Relaxed structures from a DFT study of Ru(EtCp)(dmpd) adsorbed on Ru(0001)

They can include metastable forms and reference structures, such as a clean host or a free molecule. Learned potentials proposed many of the starting structures, and made any amorphous part.

A slab (C14H20Ru101), relaxed in rev-vdW-DF2 with the first 50 atoms held:
135
Lattice="13.5531 0 0 -6.7765 11.7373 0 0 0 27.5" pbc="T T F"
Ru 0 1.565 6
Ru 2.711 1.565 6
Ru 5.421 1.565 6
Ru 8.132 1.565 6
Ru 10.842 1.565 6
Ru -1.355 3.912 6
Ru 1.355 3.912 6
Ru 4.066 3.912 6
Ru 6.777 3.912 6
Ru 9.487 3.912 6
Ru -2.711 6.26 6
Ru 0 6.26 6
Ru 2.711 6.26 6
Ru 5.421 6.26 6
Ru 8.132 6.26 6
Ru -4.066 8.607 6
Ru -1.355 8.607 6
Ru 1.355 8.607 6
Ru 4.066 8.607 6
Ru 6.776 8.607 6
Ru -5.421 10.955 6
Ru -2.711 10.955 6
Ru 0 10.955 6
Ru 2.711 10.955 6
Ru 5.421 10.955 6
Ru 1.355 0.782 8.138
Ru 4.066 0.782 8.138
Ru 6.777 0.782 8.138
Ru 9.487 0.782 8.138
Ru 12.198 0.782 8.138
Ru 0 3.13 8.138
Ru 2.711 3.13 8.138
Ru 5.421 3.13 8.138
Ru 8.132 3.13 8.138
Ru 10.843 3.13 8.138
Ru -1.355 5.477 8.138
Ru 1.355 5.477 8.138
Ru 4.066 5.477 8.138
Ru 6.777 5.477 8.138
Ru 9.487 5.477 8.138
Ru -2.711 7.825 8.138
Ru 0 7.825 8.138
Ru 2.711 7.825 8.138
Ru 5.421 7.825 8.138
Ru 8.132 7.825 8.138
Ru -4.066 10.172 8.138
Ru -1.355 10.172 8.138
Ru 1.355 10.172 8.138
Ru 4.066 10.172 8.138
Ru 6.777 10.172 8.138
Ru 0.004 1.564 10.279
Ru 2.709 1.566 10.27
Ru 5.422 1.565 10.274
Ru 8.132 1.565 10.28
Ru 10.845 1.569 10.279
Ru -1.36 3.911 10.273
Ru 1.354 3.913 10.273
Ru 4.064 3.913 10.27
Ru 6.776 3.915 10.275
Ru 9.488 3.915 10.268
Ru -2.713 6.262 10.274
Ru -0.001 6.265 10.273
Ru 2.714 6.257 10.279
Ru 5.422 6.261 10.271
Ru 8.132 6.26 10.274
Ru -4.066 8.607 10.274
Ru -1.357 8.606 10.268
Ru 1.353 8.603 10.279
Ru 4.067 8.617 10.289
Ru 6.776 8.607 10.273
Ru 5.413 10.949 10.289
Ru -5.422 10.954 10.271
Ru -2.713 10.954 10.275
Ru 0 10.954 10.28
Ru 2.712 10.954 10.286
Ru 1.373 0.779 12.335
Ru 4.069 0.78 12.339
Ru 6.727 0.811 12.33
Ru 12.244 0.807 12.336
Ru 0.004 3.144 12.335
Ru 2.71 3.13 12.339
Ru 5.425 3.129 12.339
Ru 8.117 3.155 12.334
Ru 10.846 3.161 12.333
Ru -1.353 5.476 12.342
Ru 1.345 5.466 12.335
Ru 4.078 5.463 12.335
Ru 6.775 5.48 12.342
Ru 9.488 5.476 12.343
Ru -2.709 7.825 12.343
Ru -0.025 7.807 12.333
Ru 2.712 7.773 12.336
Ru 5.45 7.809 12.335
Ru 8.132 7.825 12.342
Ru -4.069 10.172 12.342
Ru -1.384 10.173 12.334
Ru 6.804 10.156 12.335
Ru 9.491 0.822 12.37
Ru 1.323 10.15 12.369
Ru 4.084 10.162 12.39
H 8.72 0.657 14.263
H 1.078 10.894 14.258
H 12.703 0.875 14.477
H 2.822 7.338 14.469
C 9.636 0.828 14.879
C 1.397 10.022 14.883
C 3.928 10.258 14.897
C 2.714 9.464 15
C 4.002 11.707 15.007
H 9.771 1.87 15.175
H 0.566 9.379 15.18
H 4.847 9.73 15.168
C 12.104 0.571 15.378
C 2.859 8.015 15.366
H 3.818 7.802 15.859
H 5.964 11.603 15.931
H 11.966 1.495 15.957
H 2.022 7.686 15.999
Ru 2.534 11.055 16.459
H -0.011 11.272 17.91
H 8.414 1.666 17.994
C 8.711 0.629 18.138
C 1.062 11.239 18.083
H 4.234 8.576 18.314
H 1.49 9.036 18.302
H 5.312 9.976 18.348
C 1.861 10.059 18.276
C 10.042 0.156 18.363
C 3.234 10.457 18.448
H 10.933 0.776 18.453
C 4.388 9.561 18.782
C 4.559 9.391 20.299
H 5.408 8.732 20.525
H 3.656 8.953 20.748
H 4.739 10.361 20.785

A slab (C14H20Ru101), relaxed in rev-vdW-DF2 with the first 50 atoms held:
135
Lattice="13.5531 0 0 -6.7765 11.7373 0 0 0 27.5" pbc="T T F"
Ru 0 1.565 6
Ru 2.711 1.565 6
Ru 5.421 1.565 6
Ru 8.132 1.565 6
Ru 10.842 1.565 6
Ru -1.355 3.912 6
Ru 1.355 3.912 6
Ru 4.066 3.912 6
Ru 6.777 3.912 6
Ru 9.487 3.912 6
Ru -2.711 6.26 6
Ru 0 6.26 6
Ru 2.711 6.26 6
Ru 5.421 6.26 6
Ru 8.132 6.26 6
Ru -4.066 8.607 6
Ru -1.355 8.607 6
Ru 1.355 8.607 6
Ru 4.066 8.607 6
Ru 6.776 8.607 6
Ru -5.421 10.955 6
Ru -2.711 10.955 6
Ru 0 10.955 6
Ru 2.711 10.955 6
Ru 5.421 10.955 6
Ru 1.355 0.782 8.138
Ru 4.066 0.782 8.138
Ru 6.777 0.782 8.138
Ru 9.487 0.782 8.138
Ru 12.198 0.782 8.138
Ru 0 3.13 8.138
Ru 2.711 3.13 8.138
Ru 5.421 3.13 8.138
Ru 8.132 3.13 8.138
Ru 10.843 3.13 8.138
Ru -1.355 5.477 8.138
Ru 1.355 5.477 8.138
Ru 4.066 5.477 8.138
Ru 6.777 5.477 8.138
Ru 9.487 5.477 8.138
Ru -2.711 7.825 8.138
Ru 0 7.825 8.138
Ru 2.711 7.825 8.138
Ru 5.421 7.825 8.138
Ru 8.132 7.825 8.138
Ru -4.066 10.172 8.138
Ru -1.355 10.172 8.138
Ru 1.355 10.172 8.138
Ru 4.066 10.172 8.138
Ru 6.777 10.172 8.138
Ru 0.001 1.565 10.274
Ru 2.711 1.566 10.279
Ru 5.424 1.569 10.278
Ru 8.136 1.564 10.279
Ru 10.841 1.567 10.27
Ru -1.358 3.913 10.27
Ru 1.355 3.915 10.275
Ru 4.066 3.915 10.268
Ru 6.772 3.911 10.274
Ru 9.486 3.913 10.272
Ru -2.708 6.258 10.279
Ru 0 6.261 10.272
Ru 2.711 6.26 10.274
Ru 5.419 6.262 10.274
Ru 8.131 6.265 10.274
Ru -4.068 8.602 10.277
Ru -1.354 8.617 10.289
Ru 1.355 8.607 10.273
Ru 4.066 8.607 10.274
Ru 6.775 8.606 10.268
Ru -0.008 10.948 10.289
Ru -5.422 10.954 10.279
Ru -2.709 10.954 10.286
Ru 2.71 10.954 10.272
Ru 5.419 10.953 10.275
Ru 1.305 0.811 12.33
Ru 6.822 0.806 12.336
Ru 9.504 0.779 12.336
Ru 12.201 0.78 12.339
Ru 0.003 3.128 12.339
Ru 8.136 3.144 12.335
Ru 10.842 3.131 12.339
Ru 2.695 3.155 12.334
Ru 5.426 3.161 12.333
Ru -1.345 5.465 12.336
Ru 1.354 5.48 12.342
Ru 4.067 5.476 12.344
Ru 6.779 5.476 12.342
Ru 9.478 5.468 12.335
Ru -2.709 7.774 12.336
Ru 0.025 7.81 12.336
Ru 2.711 7.825 12.343
Ru 5.423 7.825 12.344
Ru 8.109 7.806 12.333
Ru 1.382 10.156 12.336
Ru 4.063 10.172 12.342
Ru 6.748 10.173 12.334
Ru 4.071 0.82 12.368
Ru -4.097 10.148 12.367
Ru -1.337 10.16 12.391
H 3.292 0.652 14.235
H -4.34 10.889 14.235
H 7.279 0.855 14.489
H -2.543 7.356 14.539
C 4.208 0.83 14.854
C -4.034 10.032 14.89
C -1.509 10.259 14.937
C -2.723 9.471 15.045
C -1.431 11.708 15.015
H 4.34 1.876 15.14
H -4.875 9.401 15.184
H -0.592 9.734 15.22
C 6.667 0.578 15.39
C -2.586 8.028 15.436
H 6.524 1.518 15.943
H -3.461 7.693 16.012
H -1.663 7.837 16.002
H 0.516 11.623 15.971
Ru -2.938 11.104 16.453
H 2.176 2.375 17.074
H 3.852 2.773 17.468
H -5.53 11.579 17.726
C 2.953 2.26 17.846
C 3.25 0.804 18.041
C -4.474 11.47 17.966
H -4.243 9.25 18.298
C -3.79 10.238 18.26
C 4.521 0.231 18.378
H 5.448 0.788 18.501
C -2.413 10.55 18.515
H -1.633 9.841 18.783
H 2.29 3.99 18.994
C 2.494 2.922 19.153
H 1.575 2.45 19.531
H 3.264 2.833 19.934

A slab (C14H20Ru101), relaxed in rev-vdW-DF2 with the first 50 atoms held:
135
Lattice="13.5531 0 0 -6.7765 11.7373 0 0 0 27.5" pbc="T T F"
Ru 0 1.565 6
Ru 2.711 1.565 6
Ru 5.421 1.565 6
Ru 8.132 1.565 6
Ru 10.842 1.565 6
Ru -1.355 3.912 6
Ru 1.355 3.912 6
Ru 4.066 3.912 6
Ru 6.777 3.912 6
Ru 9.487 3.912 6
Ru -2.711 6.26 6
Ru 0 6.26 6
Ru 2.711 6.26 6
Ru 5.421 6.26 6
Ru 8.132 6.26 6
Ru -4.066 8.607 6
Ru -1.355 8.607 6
Ru 1.355 8.607 6
Ru 4.066 8.607 6
Ru 6.776 8.607 6
Ru -5.421 10.955 6
Ru -2.711 10.955 6
Ru 0 10.955 6
Ru 2.711 10.955 6
Ru 5.421 10.955 6
Ru 1.355 0.782 8.138
Ru 4.066 0.782 8.138
Ru 6.777 0.782 8.138
Ru 9.487 0.782 8.138
Ru 12.198 0.782 8.138
Ru 0 3.13 8.138
Ru 2.711 3.13 8.138
Ru 5.421 3.13 8.138
Ru 8.132 3.13 8.138
Ru 10.843 3.13 8.138
Ru -1.355 5.477 8.138
Ru 1.355 5.477 8.138
Ru 4.066 5.477 8.138
Ru 6.777 5.477 8.138
Ru 9.487 5.477 8.138
Ru -2.711 7.825 8.138
Ru 0 7.825 8.138
Ru 2.711 7.825 8.138
Ru 5.421 7.825 8.138
Ru 8.132 7.825 8.138
Ru -4.066 10.172 8.138
Ru -1.355 10.172 8.138
Ru 1.355 10.172 8.138
Ru 4.066 10.172 8.138
Ru 6.777 10.172 8.138
Ru 0.001 1.565 10.274
Ru 2.711 1.566 10.278
Ru 5.424 1.569 10.277
Ru 8.135 1.563 10.279
Ru 10.841 1.567 10.27
Ru -1.358 3.913 10.27
Ru 1.355 3.915 10.275
Ru 4.066 3.915 10.268
Ru 6.772 3.911 10.274
Ru 9.486 3.913 10.272
Ru -2.708 6.258 10.279
Ru 0 6.261 10.272
Ru 2.711 6.26 10.274
Ru 5.419 6.261 10.274
Ru 8.131 6.265 10.274
Ru -4.068 8.602 10.277
Ru -1.354 8.617 10.289
Ru 1.355 8.607 10.273
Ru 4.066 8.607 10.274
Ru 6.775 8.606 10.268
Ru -0.008 10.948 10.289
Ru -5.422 10.954 10.278
Ru -2.709 10.954 10.285
Ru 2.71 10.954 10.272
Ru 5.419 10.953 10.275
Ru 1.305 0.811 12.33
Ru 6.822 0.806 12.336
Ru 9.503 0.779 12.336
Ru 12.201 0.78 12.339
Ru 0.003 3.128 12.34
Ru 8.136 3.143 12.335
Ru 10.842 3.131 12.339
Ru 2.695 3.155 12.334
Ru 5.426 3.16 12.333
Ru -1.345 5.466 12.337
Ru 1.354 5.48 12.342
Ru 4.067 5.476 12.344
Ru 6.779 5.476 12.342
Ru 9.478 5.469 12.335
Ru -2.709 7.774 12.335
Ru 0.024 7.811 12.337
Ru 2.711 7.825 12.343
Ru 5.423 7.825 12.344
Ru 8.109 7.806 12.333
Ru 1.38 10.157 12.336
Ru 4.063 10.172 12.342
Ru 6.747 10.173 12.334
Ru 4.071 0.819 12.367
Ru -4.096 10.148 12.366
Ru -1.336 10.16 12.389
H 3.288 0.652 14.226
H -4.343 10.891 14.23
H 7.286 0.814 14.515
H -2.5 7.37 14.556
C 4.2 0.836 14.851
C -4.041 10.033 14.885
C -1.517 10.268 14.964
C -1.442 11.716 15.035
H 4.326 1.884 15.133
C -2.73 9.478 15.059
H -4.883 9.401 15.174
H -0.602 9.744 15.252
C 6.654 0.588 15.415
C -2.592 8.035 15.453
H 6.511 1.55 15.925
H -3.484 7.687 15.992
H 0.481 11.649 16.038
H -1.69 7.855 16.056
Ru -2.967 11.121 16.455
H 1.778 2.169 16.937
H 3.381 2.8 17.326
C 2.552 2.19 17.721
H -5.604 11.315 17.716
C 3.035 0.796 17.98
C -4.545 11.35 17.965
C 4.372 0.398 18.329
C -3.715 10.225 18.302
H 5.222 1.071 18.424
H -4.044 9.192 18.385
C -2.386 10.715 18.531
H 1.635 3.859 18.779
H -1.526 10.12 18.828
C 1.991 2.841 18.992
H 1.146 2.261 19.39
H 2.757 2.902 19.778

A slab (C14H20Ru101), relaxed in rev-vdW-DF2 with the first 50 atoms held:
135
Lattice="13.5531 0 0 -6.7765 11.7373 0 0 0 27.5" pbc="T T F"
Ru 0 1.565 6
Ru 2.711 1.565 6
Ru 5.421 1.565 6
Ru 8.132 1.565 6
Ru 10.842 1.565 6
Ru -1.355 3.912 6
Ru 1.355 3.912 6
Ru 4.066 3.912 6
Ru 6.777 3.912 6
Ru 9.487 3.912 6
Ru -2.711 6.26 6
Ru 0 6.26 6
Ru 2.711 6.26 6
Ru 5.421 6.26 6
Ru 8.132 6.26 6
Ru -4.066 8.607 6
Ru -1.355 8.607 6
Ru 1.355 8.607 6
Ru 4.066 8.607 6
Ru 6.776 8.607 6
Ru -5.421 10.955 6
Ru -2.711 10.955 6
Ru 0 10.955 6
Ru 2.711 10.955 6
Ru 5.421 10.955 6
Ru 1.355 0.782 8.138
Ru 4.066 0.782 8.138
Ru 6.777 0.782 8.138
Ru 9.487 0.782 8.138
Ru 12.198 0.782 8.138
Ru 0 3.13 8.138
Ru 2.711 3.13 8.138
Ru 5.421 3.13 8.138
Ru 8.132 3.13 8.138
Ru 10.843 3.13 8.138
Ru -1.355 5.477 8.138
Ru 1.355 5.477 8.138
Ru 4.066 5.477 8.138
Ru 6.777 5.477 8.138
Ru 9.487 5.477 8.138
Ru -2.711 7.825 8.138
Ru 0 7.825 8.138
Ru 2.711 7.825 8.138
Ru 5.421 7.825 8.138
Ru 8.132 7.825 8.138
Ru -4.066 10.172 8.138
Ru -1.355 10.172 8.138
Ru 1.355 10.172 8.138
Ru 4.066 10.172 8.138
Ru 6.777 10.172 8.138
Ru -0.006 1.566 10.279
Ru 2.709 1.568 10.285
Ru 5.424 1.567 10.279
Ru 8.128 1.563 10.273
Ru 10.844 1.563 10.273
Ru -1.359 3.918 10.278
Ru 1.363 3.911 10.289
Ru 4.055 3.911 10.289
Ru 6.777 3.917 10.279
Ru 9.486 3.912 10.273
Ru -2.712 6.26 10.27
Ru 0 6.261 10.271
Ru 2.709 6.261 10.272
Ru 5.419 6.261 10.271
Ru 8.131 6.259 10.27
Ru -4.066 8.611 10.274
Ru -1.354 8.608 10.275
Ru 1.355 8.61 10.273
Ru 4.065 8.61 10.273
Ru 6.774 8.609 10.275
Ru -5.423 10.957 10.281
Ru -2.711 10.957 10.28
Ru 0 10.956 10.268
Ru 2.71 10.953 10.274
Ru 5.418 10.957 10.268
Ru 6.806 0.771 12.332
Ru 9.487 0.785 12.343
Ru 12.168 0.772 12.333
Ru 8.148 3.126 12.335
Ru 10.827 3.127 12.335
Ru -0.047 3.157 12.336
Ru 5.466 3.157 12.337
Ru -1.363 5.494 12.335
Ru 1.355 5.51 12.335
Ru 4.062 5.511 12.335
Ru 6.784 5.494 12.334
Ru 9.487 5.477 12.338
Ru -2.71 7.828 12.34
Ru 0.003 7.822 12.342
Ru 2.711 7.826 12.342
Ru 5.42 7.822 12.341
Ru 8.131 7.828 12.339
Ru -4.066 10.117 12.332
Ru -1.341 10.147 12.334
Ru 6.761 10.149 12.334
Ru 1.353 10.174 12.344
Ru 4.066 10.173 12.343
Ru 1.319 0.766 12.369
Ru 4.103 0.764 12.369
Ru 2.711 3.15 12.392
H 1.84 0.188 14.254
H 3.578 0.183 14.26
H -0.411 3.404 14.464
H 5.804 3.472 14.464
C 1.257 0.903 14.89
C 4.181 0.893 14.879
C 2.725 2.976 14.871
C 1.429 2.325 14.983
C 4.015 2.313 14.991
H 2.728 4.039 15.126
H 0.283 0.509 15.189
H 5.152 0.49 15.174
C 0.246 3.177 15.347
C 5.201 3.158 15.36
H 0.539 4.149 15.766
H 4.91 4.09 15.866
H -0.414 2.643 16.047
H 5.904 2.588 15.986
Ru 2.715 1.372 16.451
H 2.706 4.721 17.345
H -4.618 10.583 17.801
C -4.358 11.618 18.005
H -2.112 11.585 18.023
C 3.742 0.41 18.148
H 0.417 0.907 18.181
C 1.503 0.974 18.21
C 3.645 1.804 18.436
H 0.679 3.593 18.387
C 2.543 4.703 18.433
C 2.256 2.168 18.482
H 4.486 2.478 18.582
H 2.06 5.646 18.719
C 1.681 3.507 18.838
H 3.529 4.675 18.919
H 1.521 3.529 19.932

A slab (C14H20Ru101), relaxed in rev-vdW-DF2 with the first 50 atoms held:
135
Lattice="13.5531 0 0 -6.7765 11.7373 0 0 0 27.5" pbc="T T F"
Ru 0 1.565 6
Ru 2.711 1.565 6
Ru 5.421 1.565 6
Ru 8.132 1.565 6
Ru 10.842 1.565 6
Ru -1.355 3.912 6
Ru 1.355 3.912 6
Ru 4.066 3.912 6
Ru 6.777 3.912 6
Ru 9.487 3.912 6
Ru -2.711 6.26 6
Ru 0 6.26 6
Ru 2.711 6.26 6
Ru 5.421 6.26 6
Ru 8.132 6.26 6
Ru -4.066 8.607 6
Ru -1.355 8.607 6
Ru 1.355 8.607 6
Ru 4.066 8.607 6
Ru 6.776 8.607 6
Ru -5.421 10.955 6
Ru -2.711 10.955 6
Ru 0 10.955 6
Ru 2.711 10.955 6
Ru 5.421 10.955 6
Ru 1.355 0.782 8.138
Ru 4.066 0.782 8.138
Ru 6.777 0.782 8.138
Ru 9.487 0.782 8.138
Ru 12.198 0.782 8.138
Ru 0 3.13 8.138
Ru 2.711 3.13 8.138
Ru 5.421 3.13 8.138
Ru 8.132 3.13 8.138
Ru 10.843 3.13 8.138
Ru -1.355 5.477 8.138
Ru 1.355 5.477 8.138
Ru 4.066 5.477 8.138
Ru 6.777 5.477 8.138
Ru 9.487 5.477 8.138
Ru -2.711 7.825 8.138
Ru 0 7.825 8.138
Ru 2.711 7.825 8.138
Ru 5.421 7.825 8.138
Ru 8.132 7.825 8.138
Ru -4.066 10.172 8.138
Ru -1.355 10.172 8.138
Ru 1.355 10.172 8.138
Ru 4.066 10.172 8.138
Ru 6.777 10.172 8.138
Ru -0.006 1.553 10.281
Ru 2.708 1.562 10.278
Ru 5.41 1.573 10.269
Ru 8.145 1.56 10.273
Ru 10.836 1.568 10.255
Ru -1.352 3.912 10.27
Ru 1.36 3.913 10.281
Ru 4.068 3.909 10.28
Ru 6.771 3.919 10.271
Ru 9.49 3.916 10.258
Ru -2.712 6.261 10.273
Ru -0.001 6.258 10.284
Ru 2.713 6.255 10.278
Ru 5.425 6.259 10.277
Ru 8.126 6.265 10.269
Ru -4.069 8.61 10.274
Ru -1.357 8.611 10.277
Ru 1.359 8.596 10.261
Ru 4.063 8.603 10.269
Ru 6.777 8.611 10.276
Ru -5.418 10.95 10.273
Ru -2.715 10.951 10.284
Ru -0.003 10.954 10.258
Ru 2.719 10.958 10.275
Ru 5.416 10.962 10.29
Ru 1.373 0.767 12.331
Ru 4.036 0.792 12.341
Ru 6.769 0.813 12.321
Ru 0.021 3.127 12.338
Ru 2.719 3.124 12.34
Ru 5.398 3.138 12.339
Ru -1.364 5.476 12.336
Ru 1.355 5.472 12.345
Ru 4.069 5.476 12.342
Ru 6.768 5.493 12.338
Ru 9.497 5.509 12.326
Ru -2.723 7.811 12.339
Ru -0.001 7.781 12.336
Ru 2.736 7.793 12.331
Ru 5.423 7.824 12.339
Ru 8.129 7.829 12.345
Ru 4.096 10.138 12.337
Ru -4.067 10.167 12.345
Ru 6.773 10.174 12.341
Ru 12.148 0.796 12.368
Ru 8.173 3.156 12.383
Ru 10.827 3.178 12.357
Ru 1.341 10.116 12.385
Ru -1.367 10.171 12.361
Ru 9.44 0.728 12.461
H 7.687 2.953 14.103
C 8.173 0.379 14.228
H 7.024 0.684 14.161
C 0.229 9.866 14.285
H -0.757 10.395 14.403
C 1.424 10.657 14.508
Ru 10.754 1.876 14.575
H 0.296 2.324 14.575
C 8.729 2.756 14.64
H 6.453 11.031 14.72
H 0.214 8.871 14.75
H 2.648 8.977 15.104
H 3.494 10.554 15.135
C 8.731 1.398 15.175
C -0.616 2.216 15.176
C 2.534 10.049 15.331
H 8.782 3.583 15.357
H -1.335 4.34 15.368
C -1.435 3.293 15.647
H 1.706 0.412 15.652
C 12.523 0.991 15.824
C 6.436 11.402 15.768
H -5.207 10.481 16.238
H 5.853 10.665 16.345
C -5.675 11.475 16.279
H 2.314 10.134 16.411
C 8.327 1.218 16.629
C 11.195 2.743 16.583
H 7.222 1.192 16.676
C 11.45 1.339 16.689
H 8.693 0.284 17.074
H 10.448 3.308 17.133
H 1.143 0.104 17.317
H 10.924 0.636 17.331
H 8.658 2.054 17.259
